Relaxed structures: R-3m MoB2(10-14) on Pmn21 TaIrTe4(001)

4 cells of MoB2(10-14) on 2 of TaIrTe4(001), with [20-2-1] along [100]; the film is strained by +4.2% and −2.0% in the plane and −0.2% along its normal. The learned potential PET-MAD placed the film on the substrate, for up to three pairs of terminations. DFT then relaxed up to 6 Å on each side of the interface, with the rest of the substrate held and the rest of the film rigid, and the same atoms of each slab alone.

The interface (80 B, 8 Ir, 40 Mo, 8 Ta and 32 Te atoms), relaxed in r2SCAN+rVV10:
168
Lattice="7.6343 0 0 0 12.5387 0 0 0 38.4" pbc="T T F"
Te 1.91 2.228 7.666
Te 5.727 2.228 7.666
Te 1.907 8.669 7.682
Te 5.724 8.669 7.682
Te 0.002 5.413 8.124
Te 3.819 5.413 8.124
Te 0.001 11.709 8.246
Te 3.818 11.709 8.246
Ir 3.815 9.336 9.503
Ir 7.632 9.336 9.503
Ta 0.003 2.85 9.55
Ta 3.82 2.85 9.55
Ir 1.91 0.409 9.651
Ir 5.727 0.409 9.651
Ta 1.914 6.895 9.652
Ta 5.731 6.895 9.652
Te 1.906 10.568 10.872
Te 5.723 10.568 10.872
Te 1.91 4.335 11.055
Te 5.727 4.335 11.055
Te 0.002 1.037 11.479
Te 3.819 1.037 11.479
Te 0.005 7.537 11.529
Te 3.822 7.537 11.529
Te 3.764 10.351 14.289
Te 7.537 10.364 14.282
Te 3.764 3.767 14.437
Te 7.529 3.787 14.457
Te 1.866 6.997 14.82
Te 5.667 7.137 14.814
Te 1.831 0.801 14.979
Te 5.676 0.824 15.015
Ta 1.823 9.59 16.083
Ta 5.659 9.689 16.189
Ir 1.824 3.151 16.254
Ir 5.646 3.192 16.299
Ta 3.904 5.603 16.334
Ir 3.764 12.104 16.333
Ta 7.465 5.619 16.369
Ir 7.568 12.088 16.366
Te 3.683 1.923 17.69
Te 7.576 1.929 17.656
Te 7.555 8.201 17.67
Te 3.688 8.188 17.753
Te 1.892 11.314 18.043
Te 1.892 5.099 18.078
Te 5.649 11.405 18.202
Te 5.693 5.027 18.376
B 0.557 0.409 20.688
Mo 2.295 1.965 20.75
B 0.57 3.535 20.695
B 0.564 6.673 20.685
Mo 2.3 8.235 20.73
B 0.554 9.807 20.661
Mo 2.255 11.39 20.732
Mo 2.254 5.083 20.757
B 3.96 9.814 20.847
B 3.948 0.402 20.871
B 3.945 3.54 20.877
B 3.975 6.668 20.852
B 0.084 1.971 21.211
B 0.082 8.244 21.189
B 0.066 11.377 21.213
B 0.086 5.109 21.256
B 4.359 1.97 21.524
B 4.357 8.243 21.52
B 4.337 11.377 21.546
Mo 6.09 3.544 21.638
B 4.327 5.108 21.567
Mo 6.088 6.665 21.644
Mo 6.09 9.816 21.649
Mo 6.092 0.411 21.656
Mo 1.219 0.404 22.948
B 2.964 1.973 22.896
B 2.968 5.107 22.938
B 2.966 8.239 22.882
Mo 1.222 9.815 22.939
B 2.968 11.376 22.926
B 7.088 1.977 22.983
Mo 1.215 3.546 22.956
B 7.094 5.108 22.995
Mo 1.217 6.668 22.952
B 7.091 8.243 22.974
B 7.104 11.377 22.989
B 6.732 0.406 23.79
B 6.729 3.543 23.793
B 6.726 6.677 23.788
B 6.732 9.81 23.784
B 3.179 0.408 23.945
Mo 4.953 1.977 23.91
B 3.178 3.538 23.949
Mo 4.952 5.107 23.915
B 3.179 6.679 23.944
Mo 4.955 8.245 23.909
B 3.179 9.805 23.94
Mo 4.953 11.379 23.911
B 1.847 0.407 25.217
B 1.846 3.538 25.22
B 1.847 6.677 25.215
B 1.847 9.807 25.212
B 5.944 0.409 25.35
Mo 0.081 1.975 25.256
Mo 0.081 5.11 25.255
Mo 0.082 8.244 25.254
B 5.945 9.814 25.348
Mo 0.082 11.378 25.253
B 5.943 3.545 25.351
B 5.943 6.679 25.35
B 5.586 1.979 26.146
B 5.586 5.114 26.146
B 5.586 8.248 26.146
B 5.586 11.383 26.146
Mo 3.809 0.406 26.216
Mo 3.809 3.541 26.216
Mo 3.809 6.676 26.216
Mo 3.809 9.811 26.216
B 2.035 1.97 26.273
B 2.035 5.105 26.273
B 2.035 8.239 26.273
B 2.035 11.374 26.273
B 0.691 1.979 27.528
B 0.691 5.114 27.528
B 0.691 8.249 27.528
B 0.691 11.383 27.528
Mo 6.556 0.414 27.582
Mo 6.556 3.549 27.582
Mo 6.556 6.683 27.582
Mo 6.556 9.818 27.582
B 4.774 1.978 27.691
B 4.774 5.113 27.691
B 4.774 8.248 27.691
B 4.774 11.382 27.691
B 4.429 0.412 28.491
Mo 2.655 1.978 28.536
B 4.429 3.546 28.491
Mo 2.655 5.113 28.536
B 4.429 6.681 28.491
Mo 2.655 8.248 28.536
B 4.429 9.816 28.491
Mo 2.655 11.382 28.536
B 0.91 0.412 28.58
B 0.91 3.546 28.58
B 0.91 6.681 28.58
B 0.91 9.816 28.58
Mo 5.431 1.981 29.844
Mo 5.431 5.116 29.844
Mo 5.431 8.251 29.844
Mo 5.431 11.385 29.844
B 7.15 0.413 29.979
B 7.15 3.547 29.979
B 7.15 6.682 29.979
B 7.15 9.817 29.979
B 3.801 0.415 30.26
B 3.801 3.549 30.26
B 3.801 6.684 30.26
B 3.801 9.819 30.26
B 7.564 1.981 30.625
B 7.564 5.115 30.625
B 7.564 8.25 30.625
B 7.564 11.385 30.625
Mo 1.615 0.413 30.731
Mo 1.615 3.548 30.731
Mo 1.615 6.683 30.731
Mo 1.615 9.817 30.731
B 3.297 1.982 30.79
B 3.297 5.117 30.79
B 3.297 8.252 30.79
B 3.297 11.386 30.79

The strained slab of R-3m MoB2(10-14) alone (80 B and 40 Mo atoms), relaxed in r2SCAN+rVV10:
120
Lattice="7.6343 0 0 0 12.5387 0 0 0 24" pbc="T T F"
B 0.533 0.428 6.915
B 0.533 3.562 6.915
B 0.533 6.697 6.915
B 0.533 9.832 6.915
Mo 2.246 1.995 7.028
Mo 2.246 5.13 7.028
Mo 2.246 8.264 7.028
Mo 2.246 11.399 7.028
B 3.916 0.427 7.118
B 3.916 3.562 7.118
B 3.916 6.697 7.118
B 3.916 9.831 7.118
B 0.012 1.995 7.37
B 0.012 5.13 7.371
B 0.012 8.264 7.37
B 0.012 11.399 7.371
B 4.319 1.995 7.768
B 4.319 5.13 7.768
B 4.319 8.264 7.768
B 4.319 11.399 7.768
Mo 6.064 0.428 7.901
Mo 6.064 3.562 7.901
Mo 6.064 6.697 7.901
Mo 6.064 9.832 7.901
Mo 1.181 0.427 9.208
B 2.929 1.994 9.158
B 7.062 1.995 9.235
Mo 1.181 3.562 9.208
B 2.929 5.129 9.158
B 7.062 5.13 9.235
Mo 1.181 6.697 9.208
B 2.929 8.264 9.158
B 7.062 8.264 9.235
Mo 1.181 9.832 9.208
B 2.929 11.399 9.158
B 7.062 11.399 9.235
B 6.686 0.428 10.034
B 6.686 3.563 10.034
B 6.686 6.697 10.034
B 6.686 9.832 10.034
B 3.137 0.427 10.198
Mo 4.917 1.995 10.171
B 3.136 3.561 10.198
Mo 4.917 5.13 10.171
B 3.137 6.696 10.198
Mo 4.917 8.264 10.171
B 3.137 9.831 10.198
Mo 4.917 11.399 10.171
B 1.807 0.425 11.468
Mo 0.041 1.995 11.507
B 1.807 3.56 11.468
Mo 0.041 5.13 11.507
B 1.807 6.695 11.468
Mo 0.041 8.264 11.507
B 1.807 9.829 11.468
Mo 0.041 11.399 11.507
B 5.907 0.429 11.604
B 5.907 3.564 11.604
B 5.907 6.699 11.604
B 5.907 9.833 11.604
B 5.546 1.998 12.399
B 5.546 5.133 12.399
B 5.546 8.267 12.399
B 5.546 11.402 12.399
Mo 3.769 0.425 12.469
B 1.996 1.989 12.526
Mo 3.769 3.56 12.469
B 1.996 5.124 12.526
Mo 3.769 6.695 12.469
B 1.996 8.258 12.526
Mo 3.769 9.83 12.469
B 1.996 11.393 12.526
Mo 6.516 0.433 13.835
B 0.651 1.998 13.781
Mo 6.516 3.568 13.835
B 0.651 5.133 13.781
Mo 6.516 6.702 13.835
B 0.651 8.268 13.781
Mo 6.516 9.837 13.835
B 0.651 11.402 13.781
B 4.734 1.997 13.943
B 4.734 5.132 13.943
B 4.734 8.267 13.943
B 4.734 11.401 13.943
B 4.39 0.431 14.744
B 4.39 3.565 14.744
B 4.39 6.7 14.744
B 4.39 9.835 14.744
B 0.871 0.431 14.833
Mo 2.615 1.997 14.789
B 0.871 3.565 14.833
Mo 2.615 5.132 14.789
B 0.871 6.7 14.833
Mo 2.615 8.267 14.789
B 0.871 9.835 14.833
Mo 2.615 11.401 14.789
Mo 5.391 2 16.096
Mo 5.391 5.135 16.096
Mo 5.391 8.27 16.096
Mo 5.391 11.404 16.096
B 7.11 0.432 16.232
B 7.11 3.567 16.232
B 7.11 6.701 16.232
B 7.11 9.836 16.232
B 3.761 0.434 16.513
B 3.761 3.568 16.513
B 3.761 6.703 16.513
B 3.761 9.838 16.513
B 7.525 2 16.878
B 7.525 5.134 16.878
B 7.525 8.269 16.878
B 7.525 11.404 16.878
Mo 1.576 0.432 16.984
B 3.258 2.001 17.043
Mo 1.576 3.567 16.984
B 3.258 5.136 17.043
Mo 1.576 6.702 16.984
B 3.258 8.271 17.043
Mo 1.576 9.836 16.984
B 3.258 11.405 17.043
